Relaxed structures from a DFT study of these cases:
- bulk wurtzite Al0.67Sc0.33N; ordered alloy with zigzag chains of the rarer cation, stress-free
- bulk bcc Nb; stress-free
- a shorted capacitor of wurtzite Al0.67Sc0.33N (0001) between Nb(110) electrodes; 8 cation planes thick, ordered alloy with zigzag chains of the rarer cation, bcc Nb strained to fit the film, abrupt single-domain model

They can include metastable forms, forms that only their symmetry keeps from distorting, and reference structures, such as a clean host or a free molecule. Many lattices were held, and may come from another functional. Learned potentials proposed many of the starting structures, and made any amorphous part.

An electrode's bulk crystal (Nb), relaxed in r2SCAN+rVV10 with the lattice free:
{"group": "Im-3m", "cell": {"a": 3.295}, "sites": [["Nb", "2a", 0, 0, 0]]}

A periodic stack of film and electrode (48 Al, 72 N, 50 Nb and 24 Sc atoms), relaxed in r2SCAN+rVV10 with its third lattice vector free:
194
Lattice="5.6364 0 0 -2.8182 14.7152 0 -2.3422 3.6006 31.0888" pbc="T T T"
Al 0.083 6.594 0.016
N 2.969 11.695 1.675
N 0.144 12.95 1.718
N 2.917 1.778 1.78
N 0.111 3.078 1.809
N 2.944 8.027 1.834
N 0.139 6.713 1.881
N -0.134 9.858 2.012
N 2.694 4.889 2.092
N -2.928 14.74 2.127
Sc 1.983 9.847 2.192
Sc -0.832 4.919 2.307
Al 1.876 3.21 2.448
Al -0.917 8.162 2.418
Al -0.928 11.533 2.383
Al 1.9 13.039 2.416
Sc -0.833 14.712 2.386
Al 4.684 1.701 2.466
Al 1.912 6.603 2.457
N 4.604 1.807 4.325
N 1.795 3.106 4.312
N 1.837 6.704 4.329
N -0.985 8.061 4.3
N -1.027 11.65 4.252
N 1.788 12.925 4.28
N 2.065 9.836 4.418
N -0.754 4.92 4.492
N -0.765 14.727 4.509
Sc -0.021 9.851 4.739
Sc 2.784 4.91 4.782
Sc -2.877 14.72 4.791
Al 2.841 1.695 4.941
Al 0.028 3.24 4.924
Al 0.048 6.612 4.896
Al 2.868 8.17 4.881
Al 2.848 11.496 4.889
Al 0.027 13.041 4.921
N 2.922 1.792 6.807
N 0.109 3.133 6.797
N 0.112 6.713 6.778
N 2.929 8.064 6.769
N 2.924 11.608 6.769
N 0.103 12.942 6.788
N -0.122 9.84 6.926
N 2.697 4.92 6.961
N -2.953 14.723 6.953
Sc -0.849 4.931 7.276
Sc 1.952 9.828 7.291
Sc -0.868 14.725 7.297
Al 4.707 1.687 7.392
Al 1.89 3.246 7.393
Al 1.896 6.61 7.36
Al -0.925 8.166 7.359
Al -0.937 11.495 7.382
Al 1.883 13.046 7.387
N 1.823 6.709 9.245
N -0.999 8.062 9.248
N 4.639 1.786 9.269
N 1.824 3.145 9.269
N -1.019 11.602 9.267
N 1.8 12.948 9.267
N -0.762 4.925 9.438
N -0.785 14.732 9.448
N 2.029 9.827 9.452
Sc 2.788 4.931 9.764
Al 0.043 6.61 9.841
Al 2.856 8.153 9.849
Sc -0.049 9.831 9.805
Sc -2.865 14.721 9.802
Al 2.856 1.692 9.861
Al 0.041 3.242 9.853
Al 2.836 11.502 9.87
Al 0.019 13.053 9.866
N 2.941 1.788 11.738
N 0.124 3.137 11.731
N 0.122 6.708 11.721
N 2.934 8.052 11.729
N -2.739 11.599 11.75
N 0.083 12.96 11.747
N 2.723 4.929 11.932
N -0.132 9.837 11.986
N -2.944 14.713 11.967
Al -0.918 1.701 12.346
Al 1.907 3.241 12.325
Sc -0.819 4.922 12.26
Al 1.897 6.609 12.333
Al -0.932 8.129 12.344
Sc 1.967 9.813 12.29
Sc -0.854 14.745 12.297
Al -0.964 11.528 12.357
Al 1.856 13.037 12.364
N -0.978 1.81 14.219
N 1.847 3.141 14.189
N 1.817 6.715 14.204
N -1.014 8.01 14.218
N -1.078 11.644 14.232
N 1.74 12.924 14.246
N -0.716 4.916 14.442
N 2.03 9.803 14.477
N -0.785 14.761 14.477
Sc 2.803 4.929 14.69
Sc -0.106 9.835 14.681
Sc -2.906 14.714 14.741
Al 2.886 1.733 14.834
Al 0.098 3.226 14.831
Al 0.066 6.612 14.847
Al 2.863 8.114 14.847
Al -2.837 11.51 14.859
Al -0.028 13.055 14.868
N 0.24 3.105 16.718
N 0.169 6.73 16.744
N 2.956 8.014 16.733
N 0.194 16.573 16.698
N 2.77 4.948 16.784
N -0.206 9.836 16.783
N -2.807 11.586 16.753
N -0.017 12.95 16.762
N -3.034 14.684 16.866
Sc -0.796 4.9 17.126
Sc 1.866 9.758 17.062
Sc -0.903 14.807 17.156
Al 1.954 6.552 17.345
Al -0.912 8.163 17.32
Al -1.023 11.447 17.315
Al 1.777 13.022 17.315
Al -3.669 16.408 17.33
Al 2.031 3.301 17.356
Nb 2.91 8.274 19.545
Nb -0.071 9.869 19.485
Nb -2.972 11.425 19.545
Nb 0.203 6.804 19.597
Nb -0.279 12.915 19.601
Nb -3.451 14.543 19.579
Nb 3.173 5.328 19.676
Nb 0.641 3.892 19.81
Nb 3.854 2.563 19.885
Nb -1.156 15.828 19.977
Nb -1.175 7.634 21.744
Nb 1.433 9.104 21.678
Nb -1.599 10.581 21.679
Nb 0.975 12.053 21.729
Nb 1.867 6.195 21.834
Nb -2.119 13.527 21.814
Nb -0.685 4.759 21.932
Nb 2.41 3.315 22.026
Nb 0.4 15.01 21.959
Nb -2.862 16.525 22.042
Nb -0.121 9.814 23.922
Nb -3.216 11.301 23.925
Nb 0.456 6.901 24.044
Nb -2.644 8.364 23.954
Nb -0.707 12.79 23.97
Nb -2.09 5.457 24.139
Nb -3.795 14.27 24.063
Nb -1.269 15.777 24.148
Nb 0.978 4.013 24.226
Nb -4.372 17.264 24.228
Nb -1.748 10.576 26.148
Nb 0.753 12.026 26.104
Nb 1.395 9.16 26.161
Nb -2.286 13.467 26.183
Nb 0.243 14.991 26.236
Nb 2.083 6.195 26.333
Nb -1.133 7.713 26.271
Nb 2.609 3.227 26.425
Nb -0.455 4.703 26.442
Nb -2.814 16.472 26.357
Nb -3.874 14.16 28.268
Nb 0.419 7.025 28.394
Nb -0.19 10 28.408
Nb -0.715 12.839 28.395
Nb -1.353 15.599 28.446
Nb -2.046 5.507 28.532
Nb -3.364 11.398 28.483
Nb -2.987 8.569 28.589
Nb 1.203 3.873 28.703
Nb -4.296 17.085 28.69
N -3.368 15.356 30.113
N -0.535 16.698 30.189
N 2.195 5.37 30.313
N -0.645 6.684 30.294
N -0.354 3.618 30.519
N -0.502 10.256 30.488
N -3.298 11.632 30.53
N -3.089 8.53 30.792
N -0.313 13.413 30.762
Sc -2.414 13.482 30.885
Al 0.48 15.137 30.884
Al 0.413 5.297 30.997
Al -2.371 6.829 31.043
Sc 0.427 8.476 30.994
Al 0.528 11.729 31.034
Al -2.328 16.712 30.955
Sc 3.221 3.677 31.076
